Relaxed surfaces of MgTi4Mn2 (R-3m)

Miller indices refer to the conventional cell with roughly a = 4.5 Å, c = 19.6 Å. A slab's termination, or an adsorbate's site, needn't be the most stable one. Unless it was free, the lattice is the bulk crystal's, which may come from another functional.

A (01-12) slab (6 Mg, 12 Mn and 24 Ti atoms), relaxed in r2SCAN:
42
Lattice="7.2747 0 0 0 9.0457 0 0 0 25.6676" pbc="T T F"
Mg 7.055 0.001 7.369
Ti 4.836 2.182 8.013
Ti 4.848 6.865 8.019
Ti 2.603 4.527 8.415
Ti 2.64 9.037 8.481
Mn 0.565 2.301 8.92
Mn 0.58 6.751 8.917
Mn 5.151 0.003 9.416
Mn 5.332 4.521 9.39
Ti 3.138 2.319 10.013
Ti 3.154 6.723 10.022
Ti 0.894 0.004 10.454
Ti 0.933 4.525 10.492
Mg 5.855 2.245 10.982
Mg 5.868 6.804 10.978
Ti 3.561 0.005 11.551
Ti 3.635 4.518 11.576
Ti 1.255 2.253 12.071
Ti 1.27 6.799 12.064
Mn 6.448 4.531 12.597
Mn 6.417 9.044 12.607
Mn 3.885 2.258 13.075
Mn 3.916 6.79 13.064
Ti 1.803 4.536 13.601
Ti 1.788 9.036 13.608
Ti 6.698 2.27 14.095
Ti 6.772 6.784 14.121
Mg 4.478 4.544 14.69
Mg 4.466 9.03 14.694
Ti 2.126 2.263 15.18
Ti 2.164 6.784 15.217
Ti 7.179 0.065 15.65
Ti 7.195 4.469 15.659
Mn 5.001 2.268 16.282
Mn 5.182 6.786 16.256
Mn 2.479 0.037 16.755
Mn 2.493 4.487 16.752
Ti 0.418 6.797 17.19
Ti 0.456 2.262 17.257
Ti 5.497 4.607 17.658
Ti 5.486 8.969 17.653
Mg 3.278 6.788 18.303

A (01-12) slab (3 Mg, 6 Mn and 12 Ti atoms, net moment 0.7 μB), relaxed in r2SCAN with the first 7 atoms held:
21
Lattice="4.5229 0 0 0 7.2747 0 0 0 25.1412" pbc="T T F"
Mg 2.261 5.869 11.006
Ti 0 3.6 11.532
Ti 2.261 1.301 12.047
Mn 0 6.423 12.618
Mn 2.261 3.908 13.05
Ti 0 1.756 13.621
Ti 2.261 6.731 14.135
Mg 0 7.033 7.338
Ti 2.261 4.837 8.003
Ti 0 2.661 8.471
Mn 2.261 0.616 8.905
Mn 0 5.207 9.418
Ti 2.261 3.173 10.023
Ti 0 0.908 10.453
Mg 0 4.463 14.665
Ti 2.261 2.139 15.201
Ti 0 7.175 15.689
Mn 2.261 4.999 16.281
Mn 0 2.525 16.729
Ti 2.261 0.412 17.241
Ti 0 5.436 17.64

A (10-14) slab (4 Mg, 8 Mn and 16 Ti atoms), relaxed in r2SCAN:
28
Lattice="4.5229 0 0 0 8.5661 0 0 0 26.6877" pbc="T T F"
Ti 0 4.374 7.712
Ti 2.261 6.593 8.017
Mg 2.261 1.556 8.324
Mn 0 8.383 8.553
Mn 0 2.778 9.47
Ti 2.261 4.382 9.525
Ti 0 6.007 9.858
Ti 2.261 7.675 10.365
Ti 0 0.594 11.033
Mn 2.261 2.12 11.318
Mg 0 3.852 11.905
Mn 2.261 5.506 12.048
Ti 0 6.89 12.7
Ti 2.261 8.453 13.081
Ti 0 1.509 13.609
Ti 2.261 3.072 13.99
Mn 0 4.456 14.641
Mg 2.261 6.109 14.784
Mn 0 7.842 15.372
Ti 2.261 0.802 15.657
Ti 0 2.287 16.325
Ti 2.261 3.956 16.831
Ti 0 5.58 17.164
Mn 2.261 7.184 17.22
Mn 2.261 1.579 18.137
Mg 0 8.406 18.365
Ti 0 3.37 18.673
Ti 2.261 5.587 18.979

A (01-15) slab (4 Mg, 8 Mn and 16 Ti atoms), relaxed in r2SCAN:
28
Lattice="4.5229 0 0 2.2614 9.4191 0 0 0 25.4158" pbc="T T F"
Mn 2.261 1.419 7.436
Ti 4.523 3.394 7.733
Ti 2.261 5.586 8.223
Mg 4.523 7.931 8.246
Ti 4.523 0.941 8.874
Ti 2.261 3.234 9.392
Mn 4.523 5.398 9.658
Mn 2.261 7.861 10.141
Ti 2.261 0.552 10.375
Ti 4.523 2.985 10.949
Mg 2.261 5.293 11.345
Ti 4.523 7.587 11.726
Ti 4.523 0.455 12.064
Mn 2.261 2.616 12.379
Mn 4.523 5.201 13.034
Ti 2.261 7.357 13.351
Ti 2.261 0.228 13.689
Mg 4.523 2.522 14.067
Ti 2.261 4.828 14.464
Ti 4.523 7.263 15.04
Mn 2.261 9.371 15.274
Mn 2.261 2.416 15.755
Ti 4.523 4.581 16.021
Ti 2.261 6.87 16.539
Ti 4.523 2.228 17.19
Mg 4.523 9.301 17.171
Ti 2.261 4.419 17.682
Mn 4.523 6.392 17.979

A (10-11) slab (6 Mg, 12 Mn and 24 Ti atoms), relaxed in r2SCAN:
42
Lattice="7.2747 0 0 2.812 8.5975 0 0 0 26.2393" pbc="T T F"
Mg 2.811 8.585 7.389
Ti 4.289 0.899 7.929
Ti 6.09 5.165 8.064
Mn 3.268 5.908 8.544
Mn 1.768 1.904 8.666
Ti 6.284 2.551 9.061
Ti 7.828 7.073 9.088
Ti 5.056 7.842 9.351
Ti 3.729 3.506 9.609
Mn 8.16 4.438 9.916
Mn 6.734 0.196 10.218
Ti 4.043 0.99 10.565
Ti 5.544 5.354 10.583
Mg 2.802 6.181 11.233
Mg 1.386 1.958 11.343
Ti 5.932 2.777 11.718
Ti 7.41 7.11 11.784
Mn 4.787 7.922 12.134
Mn 3.408 3.667 12.29
Ti 7.787 4.57 12.825
Ti 6.414 0.303 12.878
Ti 3.67 1.158 13.361
Ti 5.109 5.489 13.414
Mn 2.213 6.392 13.949
Mn 0.835 2.137 14.104
Ti 5.486 2.948 14.455
Ti 6.964 7.282 14.52
Mg 4.236 8.101 14.895
Mg 2.82 3.877 15.005
Ti 6.041 0.47 15.674
Ti 7.352 4.704 15.655
Mn 3.35 1.265 16.02
Mn 4.736 5.62 16.322
Ti 9.167 6.553 16.629
Ti 7.84 2.216 16.887
Ti 5.068 2.985 17.15
Ti 6.612 7.507 17.177
Mn 3.853 8.154 17.572
Mn 2.353 4.15 17.695
Ti 6.806 4.894 18.175
Ti 5.795 0.562 18.309
Mg 2.81 1.473 18.85

A (02-21) slab (6 Mg, 12 Mn and 24 Ti atoms, net moment 3.2 μB), relaxed in r2SCAN with the first 16 atoms held:
42
Lattice="4.5229 0 0 -2.2614 13.6424 0 0 0 26.1193" pbc="T T F"
Ti 0 10.381 10.971
Mg 0 13.268 11.249
Ti 2.261 2.512 11.526
Mn 2.261 5.293 11.794
Ti 2.261 8.303 12.083
Ti 2.261 11.223 12.364
Mn 0 0.591 12.653
Ti 0 3.372 12.921
Mg 0 6.259 13.198
Ti 0 9.145 13.476
Mn 0 11.926 13.743
Ti 2.261 1.295 14.033
Ti 2.261 4.214 14.313
Mn 2.261 7.225 14.603
Ti 2.261 10.006 14.87
Mg 2.261 12.893 15.148
Mg 2.261 13.256 7.388
Ti 0 2.625 7.765
Mn 0 5.362 8.025
Ti 0 8.523 8.379
Mn 2.261 0.957 8.717
Ti 0 11.516 8.655
Ti 2.261 3.785 8.995
Mg 2.261 6.683 9.247
Ti 2.261 9.611 9.572
Mn 2.261 12.277 9.957
Ti 0 1.646 10.129
Ti 0 4.524 10.438
Mn 0 7.587 10.69
Ti 0 2.186 15.398
Mn 0 4.93 15.68
Ti 0 8.013 16.011
Ti 0 10.946 16.213
Mn 2.261 0.174 16.42
Ti 2.261 2.887 16.798
Mg 2.261 5.885 17.141
Ti 2.261 8.932 17.223
Ti 0 0.992 17.653
Mn 2.261 11.655 17.716
Ti 0 3.937 17.972
Ti 0 13.115 18.545
Mn 0 10.048 18.626

A (02-27) slab (7 Mg, 14 Mn and 28 Ti atoms), relaxed in r2SCAN:
49
Lattice="4.5229 0 0 2.2614 16.3689 0 0 0 24.5895" pbc="T T F"
Mg 4.523 9.779 7.322
Mn 4.523 0.371 7.388
Mn 2.261 2.924 7.521
Ti 4.523 5.049 7.46
Ti 2.261 12.203 7.483
Ti 4.523 14.394 7.502
Ti 2.261 7.393 7.565
Mn 4.523 7.403 8.992
Ti 4.523 12.183 9.019
Mg 2.261 0.505 9.078
Ti 4.523 2.906 9.063
Ti 2.261 5.228 9.087
Mn 2.261 10.041 9.079
Ti 2.261 14.549 9.056
Mn 4.523 14.525 10.584
Ti 2.261 2.892 10.675
Ti 4.523 5.303 10.718
Mg 2.261 7.632 10.66
Ti 4.523 9.946 10.67
Ti 2.261 12.315 10.674
Mn 4.523 0.728 10.759
Mn 2.261 5.231 12.223
Ti 2.261 0.68 12.31
Ti 4.523 3.047 12.324
Ti 2.261 10.008 12.266
Ti 4.523 12.376 12.28
Mg 2.261 14.712 12.295
Mn 4.523 7.824 12.367
Mn 2.261 12.327 13.831
Ti 4.523 0.74 13.916
Ti 2.261 3.109 13.92
Mg 4.523 5.423 13.931
Ti 2.261 7.752 13.872
Ti 4.523 10.163 13.915
Mn 4.523 14.899 14.006
Mn 4.523 3.014 15.511
Ti 4.523 7.827 15.503
Ti 2.261 10.149 15.527
Mg 4.523 12.55 15.512
Ti 2.261 14.875 15.534
Ti 2.261 0.872 15.571
Mn 2.261 5.652 15.599
Ti 4.523 5.662 17.025
Ti 4.523 0.852 17.107
Ti 2.261 8.006 17.13
Mn 4.523 10.132 17.069
Ti 4.523 15.03 17.088
Mn 2.261 12.684 17.202
Mg 2.261 3.276 17.268

A (21-37) slab (9 Mg, 18 Mn and 36 Ti atoms), relaxed in r2SCAN:
63
Lattice="9.6868 0 0 -2.2956 9.4109 0 0 0 27.9042" pbc="T T F"
Ti -2.116 8.822 7.782
Mg -0.925 3.908 8.493
Ti 2.818 3.245 8.798
Ti 4.948 7.917 8.845
Ti 2.68 0.09 8.868
Mn 7.846 1.061 8.952
Mn -0.591 6.787 8.952
Mg 2.18 6.904 9.668
Ti 0.638 1.679 9.94
Ti 6.56 5.636 9.866
Ti 5.713 2.911 9.968
Mn 5.189 0.22 10.192
Mn 1.156 4.389 10.243
Ti 7.274 8.383 10.232
Ti 3.822 4.677 11.041
Ti 3.108 1.945 11.105
Mn 8.142 3.303 11.224
Mn 4.667 7.261 11.283
Ti 0.211 8.58 11.3
Ti -0.817 5.965 11.389
Mg 7.604 0.53 11.589
Mn 0.502 0.687 12.534
Ti 6.2 4.857 12.491
Mn 1.737 6.2 12.472
Ti 5.509 2.153 12.586
Mg 0.992 3.414 12.697
Ti 2.563 8.841 12.747
Ti 6.966 7.515 12.796
Mn 3.607 3.756 13.665
Ti 2.804 1.089 13.932
Ti -0.176 7.813 13.933
Ti 7.941 2.427 13.971
Ti -1.063 5.114 13.97
Mg 4.225 6.463 13.951
Mn 4.842 9.17 14.239
Ti 1.483 5.412 15.106
Mg 0.066 0.102 15.205
Ti 5.887 4.086 15.157
Ti 5.236 1.364 15.314
Mn 0.556 2.829 15.368
Mn 6.713 6.728 15.43
Ti 2.249 8.07 15.412
Mg 3.141 2.985 16.315
Ti -0.42 6.962 16.514
Ti 8.238 4.347 16.603
Mn 3.782 5.666 16.619
Mn 2.601 0.213 16.679
Ti 7.636 1.571 16.797
Ti 4.627 8.25 16.863
Mn 5.556 3.295 17.711
Ti 1.175 4.545 17.67
Mn 7.293 8.538 17.659
Ti 5.031 0.606 17.933
Ti 0.419 1.837 17.961
Ti 1.889 7.29 18.038
Mg 6.27 6.023 18.234
Mn 2.898 2.456 18.952
Ti 8.064 3.426 19.035
Mn -0.647 6.14 18.951
Ti 7.926 0.271 19.105
Ti 3.502 5.011 19.058
Mg -0.314 9.02 19.409
Ti 0.878 4.106 20.119

A (11-26) slab (12 Mg, 24 Mn and 48 Ti atoms), relaxed in r2SCAN:
84
Lattice="8.5661 0 0 3.79 14.9219 0 0 0 26.5415" pbc="T T F"
Ti 2.15 1.038 7.656
Ti 8.489 8.405 7.664
Mg 3.601 10.908 7.683
Mn 7.894 1.278 8.397
Mn 5.628 8.832 8.367
Ti 2.927 3.777 8.577
Ti 9.164 11.167 8.607
Ti 6.912 6.439 8.795
Ti 4.521 13.835 8.775
Mn 4.573 1.701 9.066
Ti 8.513 4.066 9.125
Mg 3.736 6.72 9.205
Mn 10.682 9.089 9.207
Ti 6.192 11.562 9.169
Mg 9.855 14.113 9.2
Ti 1.536 1.873 9.942
Ti 7.802 9.261 9.949
Mn 5.404 4.467 10.073
Ti 9.333 6.902 10.103
Mn 11.563 12.023 10.177
Ti 6.919 14.467 10.164
Ti 6.975 2.31 10.632
Ti 4.575 9.805 10.583
Mn 2.153 4.718 10.807
Mn 8.346 12.228 10.843
Ti 5.966 7.431 11.071
Ti 12.115 14.86 11.057
Mg 3.791 2.623 11.529
Ti 7.692 5.222 11.501
Ti 5.318 12.716 11.543
Mg 9.974 10.144 11.583
Mn 3.014 7.843 11.842
Mn 5.458 0.348 11.87
Ti 6.805 10.429 12.236
Ti 9.207 2.988 12.259
Mn 2.093 0.626 12.544
Ti 4.493 5.567 12.468
Mn 8.327 8.06 12.515
Ti 10.707 13.038 12.562
Ti 6.126 3.375 13.018
Ti 3.794 10.845 13.028
Mg 9.971 5.919 13.253
Mg 7.573 13.409 13.284
Ti 7.629 1.031 13.518
Ti 5.186 8.484 13.508
Mn 3.096 3.781 13.991
Ti 6.838 6.29 13.974
Mn 9.219 11.269 14.021
Ti 4.486 13.761 14.067
Ti 4.548 1.418 14.278
Ti 10.741 8.901 14.301
Mn 8.296 4.058 14.666
Mn 5.965 11.486 14.696
Mg 1.398 1.784 15.007
Ti 3.661 6.613 14.991
Mg 7.571 9.185 14.954
Ti 9.852 14.105 15.034
Ti 5.43 4.469 15.478
Ti 11.58 11.898 15.465
Mn 9.199 7.101 15.692
Mn 6.825 14.61 15.729
Ti 6.779 2.096 15.904
Ti 4.404 9.524 15.954
Ti 2.06 4.862 16.371
Mn 5.982 7.305 16.358
Ti 8.211 12.427 16.433
Mn 12.141 14.861 16.463
Ti 3.653 2.535 16.595
Ti 9.743 10.068 16.588
Mg 7.69 5.216 17.336
Mn 6.863 10.239 17.33
Mg 5.243 12.609 17.333
Ti 5.241 0.339 17.41
Ti 2.787 7.766 17.366
Mn 9.18 2.706 17.47
Ti 10.632 12.888 17.741
Ti 4.457 5.492 17.76
Ti 8.381 8.162 17.929
Ti 2.261 0.632 17.96
Mn 5.861 3.129 18.14
Mn 3.351 10.495 18.17
Ti 3.033 3.372 18.879
Mg 5.379 8.419 18.853
Ti 9.054 10.924 18.873

A (11-20) slab (5 Mg, 10 Mn and 20 Ti atoms), relaxed in r2SCAN:
35
Lattice="7.2747 0 0 -2.812 7.3117 0 0 0 23.7457" pbc="T T F"
Mg 0 0.001 7.247
Ti 0.899 3.131 7.426
Ti 3.563 4.181 7.425
Ti 2.788 1.092 7.475
Mn 5.394 2.157 7.524
Mn -0.932 5.155 7.525
Ti 1.675 6.22 7.475
Mn 0.546 1.644 9.531
Mn 3.917 5.668 9.532
Ti 4.986 0.481 9.598
Ti 3.173 2.633 9.602
Ti 1.289 4.68 9.602
Ti -0.523 6.831 9.598
Mg -1.406 3.656 9.764
Mg 0.001 0 11.873
Ti 2.691 1.032 11.873
Mn 5.281 1.976 11.873
Ti 0.869 3.117 11.873
Ti 3.596 4.194 11.873
Mn -0.817 5.336 11.873
Ti 1.775 6.278 11.873
Mg -1.406 3.656 13.981
Ti 4.986 0.481 14.148
Ti 3.173 2.633 14.144
Ti 1.289 4.68 14.144
Ti -0.523 6.831 14.148
Mn 0.546 1.644 14.214
Mn 3.917 5.668 14.214
Mn 5.394 2.157 16.222
Mn -0.932 5.155 16.221
Ti 2.788 1.092 16.271
Ti 0.899 3.131 16.32
Ti 3.563 4.181 16.32
Ti 1.675 6.22 16.271
Mg 0 0.001 16.498

A (02-21) slab (12 Mg, 24 Mn and 48 Ti atoms, net moment 3.5 μB), relaxed in r2SCAN:
84
Lattice="4.5229 0 0 0 27.2848 0 0 0 26.3968" pbc="T T F"
Mg 0 26.896 7.417
Ti 0 2.646 7.754
Mn 2.261 16.066 7.752
Ti 2.261 13.006 7.87
Mn 0 5.396 8.032
Ti 0 8.582 8.399
Ti 2.261 22.166 8.421
Mn 2.261 0.973 8.697
Mn 0 14.465 8.698
Ti 2.261 25.126 8.667
Ti 0 11.536 8.798
Ti 2.261 3.817 8.971
Ti 0 17.192 9.135
Mg 2.261 6.731 9.233
Mg 0 20.246 9.217
Ti 2.261 9.676 9.6
Ti 0 23.21 9.592
Mn 2.261 12.34 9.977
Mn 0 25.895 9.985
Ti 0 1.645 10.097
Ti 2.261 15.167 10.175
Ti 2.261 18.124 10.318
Ti 0 4.513 10.429
Mn 0 7.555 10.699
Mn 2.261 21.208 10.716
Ti 2.261 23.988 10.972
Ti 0 10.274 11.063
Mg 2.261 26.897 11.227
Mg 0 13.232 11.278
Ti 2.261 2.53 11.491
Ti 0 16.133 11.504
Mn 0 18.897 11.697
Mn 2.261 5.325 11.766
Ti 2.261 8.355 12.12
Ti 0 21.941 12.088
Ti 2.261 11.238 12.36
Ti 0 24.818 12.427
Mn 0 0.568 12.593
Mn 2.261 14.208 12.645
Ti 2.261 17.006 12.839
Ti 0 3.385 12.913
Mg 0 6.274 13.226
Mg 2.261 19.864 13.185
Ti 2.261 22.769 13.466
Ti 0 9.133 13.561
Mn 0 11.925 13.754
Mn 2.261 25.575 13.752
Ti 2.261 1.315 13.923
Ti 0 14.893 14.026
Ti 2.261 4.191 14.301
Ti 0 17.788 14.288
Mn 0 20.807 14.631
Mn 2.261 7.24 14.705
Ti 2.261 10 14.892
Ti 0 23.63 14.891
Mg 2.261 12.895 15.117
Mg 0 26.534 15.135
Ti 2.261 15.841 15.326
Ti 0 2.161 15.397
Mn 0 4.928 15.687
Mn 2.261 18.562 15.732
Ti 2.261 21.626 15.993
Ti 0 8.007 16.083
Ti 0 10.959 16.223
Ti 2.261 24.514 16.253
Mn 2.261 0.252 16.371
Mn 0 13.797 16.403
Ti 2.261 2.929 16.792
Ti 0 16.468 16.801
Mg 2.261 5.889 17.182
Mg 0 19.401 17.159
Ti 2.261 8.94 17.263
Ti 0 22.397 17.364
Ti 2.261 14.601 17.6
Ti 0 1.019 17.691
Mn 2.261 11.666 17.702
Mn 0 25.149 17.693
Ti 0 3.966 17.968
Ti 2.261 17.508 18.044
Mn 2.261 20.578 18.357
Ti 0 13.136 18.52
Mn 0 10.067 18.646
Ti 2.261 23.535 18.614
Mg 2.261 26.522 18.939
